Relaxed surfaces of RuMg2O2Ba2 (I4/mmm)

Miller indices refer to the conventional cell with roughly a = 3.6 Å, c = 19.6 Å. A slab's termination, or an adsorbate's site, needn't be the most stable one. Unless it was free, the lattice is the bulk crystal's, which may come from another functional.

A (001) slab (4 Ba, 4 Mg, 4 O and 2 Ru atoms), relaxed in r2SCAN+rVV10:
14
Lattice="3.7627 0 0 0 3.7627 0 0 0 31.8733" pbc="T T F"
Ba 0 0 7.798
O 1.881 1.881 7.961
Mg 1.881 1.881 9.934
Ru 0 0 11.236
Mg 1.881 1.881 12.497
Ba 0 0 14.518
O 1.881 1.881 14.515
O 0 0 17.358
Ba 1.881 1.881 17.355
Mg 0 0 19.376
Ru 1.881 1.881 20.637
Mg 0 0 21.939
O 0 0 23.913
Ba 1.881 1.881 24.075

A (001) slab with Ba2O2 beyond the crystal's formula (4 Ba, 2 Mg, 4 O and 1 Ru atoms), relaxed in r2SCAN+rVV10:
11
Lattice="3.7627 0 0 0 3.7627 0 0 0 28.1257" pbc="T T F"
Ba 1.881 1.881 7.951
O 0 0 8.131
O 1.881 1.881 10.729
Ba 0 0 10.782
Mg 1.881 1.881 12.773
Ru 0 0 14.063
Mg 1.881 1.881 15.353
Ba 0 0 17.344
O 1.881 1.881 17.397
O 0 0 19.995
Ba 1.881 1.881 20.174

A (001) slab with Ba4O2 beyond the crystal's formula (8 Ba, 4 Mg, 6 O and 2 Ru atoms), relaxed in r2SCAN+rVV10:
20
Lattice="5.3213 0 0 0 5.3213 0 0 0 28.1257" pbc="T T F"
Ba 2.661 0 7.429
Ba 0 2.661 7.782
O 0 0 8.019
O 2.661 2.661 8.019
Ba 0 0 10.646
Ba 2.661 2.661 10.646
O 0 2.661 10.667
Mg 0 2.661 12.745
Mg 2.661 0 12.818
Ru 0 0 14.063
Ru 2.661 2.661 14.063
Mg 2.661 0 15.308
Mg 0 2.661 15.381
Ba 0 0 17.48
O 0 2.661 17.459
Ba 2.661 2.661 17.48
O 0 0 20.107
O 2.661 2.661 20.107
Ba 0 2.661 20.344
Ba 2.661 0 20.697
